Relaxed structures: P6/mmm Li3N(10-10) on I41/a BaWO4(112)

4 cells of Li3N(10-10) on 1 of BaWO4(112), with [1-210] along [11-1]; the film is strained by +2.9% and +2.9% in the plane and −0.6% along its normal. The learned potential PET-MAD placed the film on the substrate, for up to three pairs of terminations. DFT then relaxed up to 6 Å on each side of the interface, with the rest of the substrate held and the rest of the film rigid, and the same atoms of each slab alone.

The interface (12 Ba, 96 Li, 32 N, 48 O and 12 W atoms), relaxed in r2SCAN+rVV10:
200
Lattice="7.4277 0 0 0 7.9324 0 0 0 57.6" pbc="T T F"
O 0.768 6.299 6.609
O 4.788 6.53 7.404
O 2.677 0.56 7.63
O 5.346 1.484 7.946
W 4.262 0.067 8.233
Ba 0.523 1.808 8.348
Ba 4.354 4.049 8.279
O 6.94 4.368 8.315
W 0.541 5.858 8.256
O 2.139 5.38 8.931
O 7.337 7.299 9.147
O 2.757 2.469 9.887
O 4.187 7.617 9.989
O 6.998 2.504 10.751
O 4.807 4.383 10.922
O 0.027 5.342 11.424
W 2.684 2.002 11.606
W 6.388 3.934 11.622
Ba 2.673 5.97 11.583
Ba 6.376 7.89 11.621
O 1.617 0.581 11.755
O 4.275 1.574 12.292
O 2.043 3.406 12.503
O 4.874 6.358 13.24
O 6.298 3.557 13.36
O 1.701 6.51 14.097
O 6.897 0.409 14.307
O 2.138 1.423 14.789
W 1.074 0 14.976
Ba 4.788 1.983 14.976
Ba 1.074 3.966 14.976
W 4.788 5.949 14.976
O 3.724 4.526 15.165
O 6.393 5.54 15.646
O 4.161 7.372 15.856
O 6.992 2.392 16.593
O 0.989 7.523 16.714
O 3.819 2.543 17.45
O 1.587 4.375 17.661
O 4.256 5.389 18.142
Ba 3.192 0 18.33
W 6.906 1.983 18.33
W 3.192 3.966 18.33
Ba 6.906 5.949 18.33
O 5.842 0.56 18.518
O 1.083 1.574 18.999
O 6.279 3.406 19.21
O 1.682 6.358 19.946
O 3.106 3.557 20.067
O 5.937 6.51 20.804
O 3.729 0.434 21.05
O 6.387 1.423 21.464
Ba 5.254 3.953 21.644
W 5.336 0.003 21.7
Ba 1.622 2.005 21.669
W 1.622 6.003 21.705
O 0.558 4.589 22.023
O 3.233 5.619 22.33
O 1.026 7.443 22.571
O 5.297 7.572 23.44
O 3.682 2.496 23.453
O 0.624 2.555 24.028
O 5.856 4.685 24.099
W 7.424 4.087 24.699
O 1.159 5.466 24.822
Ba 0.121 0.139 25.056
W 3.818 2.141 25.199
Ba 3.823 6.089 25.228
O 5.576 1.84 25.35
O 2.746 0.707 25.46
O 3.088 3.604 25.966
O 7.15 3.82 26.425
Li 1.46 4.943 26.78
Li 6.104 2.086 27.163
Li 2.242 1.533 27.262
Li 6.323 5.342 27.368
Li 4.066 3.784 27.83
N 4.48 5.811 27.966
N 4.212 1.797 28.101
Li 4.403 7.774 28.077
N 0.515 1.558 28.249
Li 0.435 3.552 28.318
N 0.614 5.673 28.315
Li 0.558 7.584 28.34
Li 2.553 5.879 28.809
Li 6.135 1.534 29.227
Li 2.431 1.725 29.293
Li 6.258 5.899 29.36
Li 4.309 1.921 30.197
Li 0.818 5.626 30.239
Li 4.287 5.634 30.179
Li 0.552 1.657 30.266
N 6.155 1.746 31.274
N 2.457 1.768 31.287
Li 2.473 3.744 31.285
Li 6.199 3.741 31.265
N 2.534 5.715 31.279
N 6.19 5.722 31.314
Li 2.52 7.699 31.263
Li 6.146 7.697 31.36
Li 0.617 1.763 32.329
Li 4.33 1.763 32.329
Li 0.617 5.729 32.329
Li 4.33 5.729 32.329
Li 2.474 1.763 33.335
Li 6.187 1.763 33.335
Li 2.474 5.729 33.335
Li 6.187 5.729 33.335
N 0.617 1.763 34.386
N 4.331 1.763 34.386
Li 0.616 3.747 34.386
Li 4.33 3.747 34.386
N 0.617 5.729 34.386
N 4.331 5.729 34.386
Li 0.616 7.713 34.386
Li 4.33 7.713 34.386
Li 2.474 1.763 35.437
Li 6.187 1.763 35.437
Li 2.474 5.729 35.437
Li 6.187 5.729 35.437
Li 0.617 1.763 36.442
Li 4.33 1.763 36.442
Li 0.617 5.729 36.442
Li 4.33 5.729 36.442
N 2.474 1.763 37.493
N 6.188 1.763 37.493
Li 2.473 3.747 37.493
Li 6.187 3.747 37.493
N 2.474 5.729 37.493
N 6.188 5.729 37.493
Li 2.473 7.713 37.493
Li 6.187 7.713 37.493
Li 0.617 1.763 38.544
Li 4.33 1.763 38.544
Li 0.617 5.729 38.544
Li 4.33 5.729 38.544
Li 2.474 1.763 39.549
Li 6.187 1.763 39.549
Li 2.474 5.729 39.549
Li 6.187 5.729 39.549
N 0.617 1.763 40.6
N 4.331 1.763 40.6
Li 0.616 3.747 40.6
Li 4.33 3.747 40.6
N 0.617 5.729 40.6
N 4.331 5.729 40.6
Li 0.616 7.713 40.6
Li 4.33 7.713 40.6
Li 2.474 1.763 41.651
Li 6.187 1.763 41.651
Li 2.474 5.729 41.651
Li 6.187 5.729 41.651
Li 0.617 1.763 42.656
Li 4.33 1.763 42.656
Li 0.617 5.729 42.656
Li 4.33 5.729 42.656
N 2.474 1.763 43.707
N 6.188 1.763 43.707
Li 2.473 3.747 43.708
Li 6.187 3.747 43.708
N 2.474 5.729 43.707
N 6.188 5.729 43.707
Li 2.473 7.713 43.708
Li 6.187 7.713 43.708
Li 0.617 1.763 44.759
Li 4.33 1.763 44.759
Li 0.617 5.729 44.759
Li 4.33 5.729 44.759
Li 2.474 1.763 45.764
Li 6.187 1.763 45.764
Li 2.474 5.729 45.764
Li 6.187 5.729 45.764
N 0.616 1.765 46.798
N 4.33 1.765 46.798
Li 0.616 3.748 46.794
Li 4.33 3.748 46.794
N 0.616 5.731 46.798
N 4.33 5.731 46.798
Li 0.616 7.714 46.794
Li 4.33 7.714 46.794
Li 2.463 1.764 47.848
Li 6.177 1.764 47.848
Li 2.463 5.731 47.848
Li 6.177 5.731 47.848
Li 0.609 1.76 48.828
Li 4.323 1.76 48.828
Li 0.609 5.726 48.828
Li 4.323 5.726 48.828
N 2.473 1.761 49.888
N 6.186 1.761 49.888
Li 2.476 3.745 49.945
Li 6.189 3.745 49.945
N 2.473 5.727 49.888
N 6.186 5.727 49.888
Li 2.476 7.711 49.945
Li 6.189 7.711 49.945
Li 0.618 1.759 50.926
Li 4.332 1.759 50.926
Li 0.618 5.725 50.926
Li 4.332 5.725 50.926

The strained slab of P6/mmm Li3N(10-10) alone (96 Li and 32 N atoms), relaxed in r2SCAN+rVV10:
128
Lattice="7.4277 0 0 0 7.9324 0 0 0 38.4" pbc="T T F"
Li 2.439 1.731 7.32
Li 6.153 1.731 7.32
Li 2.439 5.697 7.32
Li 6.153 5.697 7.32
Li 0.583 3.716 8.301
Li 4.296 3.716 8.301
Li 0.583 7.682 8.301
Li 4.296 7.682 8.301
N 0.582 1.733 8.358
N 4.296 1.733 8.358
N 0.582 5.699 8.358
N 4.296 5.699 8.358
Li 2.434 1.733 9.418
Li 6.148 1.733 9.418
Li 2.434 5.699 9.418
Li 6.148 5.699 9.418
Li 0.577 1.733 10.401
Li 4.291 1.733 10.401
Li 0.577 5.699 10.401
Li 4.291 5.699 10.401
N 2.436 1.735 11.449
N 6.149 1.735 11.449
N 2.436 5.701 11.449
N 6.149 5.701 11.449
Li 2.435 3.717 11.452
Li 6.149 3.717 11.452
Li 2.435 7.683 11.452
Li 6.149 7.683 11.452
Li 0.574 1.733 12.483
Li 4.288 1.733 12.483
Li 0.574 5.699 12.483
Li 4.288 5.699 12.483
Li 2.431 1.733 13.489
Li 6.145 1.733 13.489
Li 2.431 5.699 13.489
Li 6.145 5.699 13.489
N 0.574 1.733 14.54
N 4.288 1.733 14.54
Li 0.573 3.717 14.54
Li 4.287 3.717 14.54
N 0.574 5.699 14.54
N 4.288 5.699 14.54
Li 0.573 7.683 14.54
Li 4.287 7.683 14.54
Li 2.431 1.733 15.591
Li 6.144 1.733 15.591
Li 2.431 5.699 15.591
Li 6.144 5.699 15.591
Li 0.574 1.733 16.596
Li 4.288 1.733 16.596
Li 0.574 5.699 16.596
Li 4.288 5.699 16.596
N 2.431 1.733 17.647
N 6.145 1.733 17.647
Li 2.43 3.717 17.647
Li 6.144 3.717 17.647
N 2.431 5.699 17.647
N 6.145 5.699 17.647
Li 2.43 7.683 17.647
Li 6.144 7.683 17.647
Li 0.574 1.733 18.698
Li 4.288 1.733 18.698
Li 0.574 5.699 18.698
Li 4.288 5.699 18.698
Li 2.431 1.733 19.703
Li 6.145 1.733 19.703
Li 2.431 5.699 19.703
Li 6.145 5.699 19.703
N 0.574 1.733 20.754
N 4.288 1.733 20.754
Li 0.573 3.717 20.755
Li 4.287 3.717 20.755
N 0.574 5.699 20.754
N 4.288 5.699 20.754
Li 0.573 7.683 20.755
Li 4.287 7.683 20.755
Li 2.431 1.733 21.805
Li 6.144 1.733 21.805
Li 2.431 5.699 21.805
Li 6.144 5.699 21.805
Li 0.574 1.733 22.811
Li 4.288 1.733 22.811
Li 0.574 5.699 22.811
Li 4.288 5.699 22.811
N 2.431 1.733 23.862
N 6.145 1.733 23.862
Li 2.43 3.717 23.862
Li 6.144 3.717 23.862
N 2.431 5.699 23.862
N 6.145 5.699 23.862
Li 2.43 7.683 23.862
Li 6.144 7.683 23.862
Li 0.574 1.733 24.913
Li 4.288 1.733 24.913
Li 0.574 5.699 24.913
Li 4.288 5.699 24.913
Li 2.431 1.733 25.918
Li 6.145 1.733 25.918
Li 2.431 5.699 25.918
Li 6.145 5.699 25.918
Li 0.574 3.718 26.949
Li 4.287 3.718 26.949
Li 0.574 7.684 26.949
Li 4.287 7.684 26.949
N 0.573 1.735 26.952
N 4.287 1.735 26.952
N 0.573 5.701 26.952
N 4.287 5.701 26.952
Li 2.421 1.734 28.002
Li 6.134 1.734 28.002
Li 2.421 5.7 28.002
Li 6.134 5.7 28.002
Li 0.566 1.73 28.982
Li 4.28 1.73 28.982
Li 0.566 5.696 28.982
Li 4.28 5.696 28.982
N 2.43 1.73 30.042
N 6.144 1.73 30.042
N 2.43 5.697 30.042
N 6.144 5.697 30.042
Li 2.433 3.715 30.099
Li 6.147 3.715 30.099
Li 2.433 7.681 30.099
Li 6.147 7.681 30.099
Li 0.575 1.729 31.08
Li 4.289 1.729 31.08
Li 0.575 5.695 31.08
Li 4.289 5.695 31.08
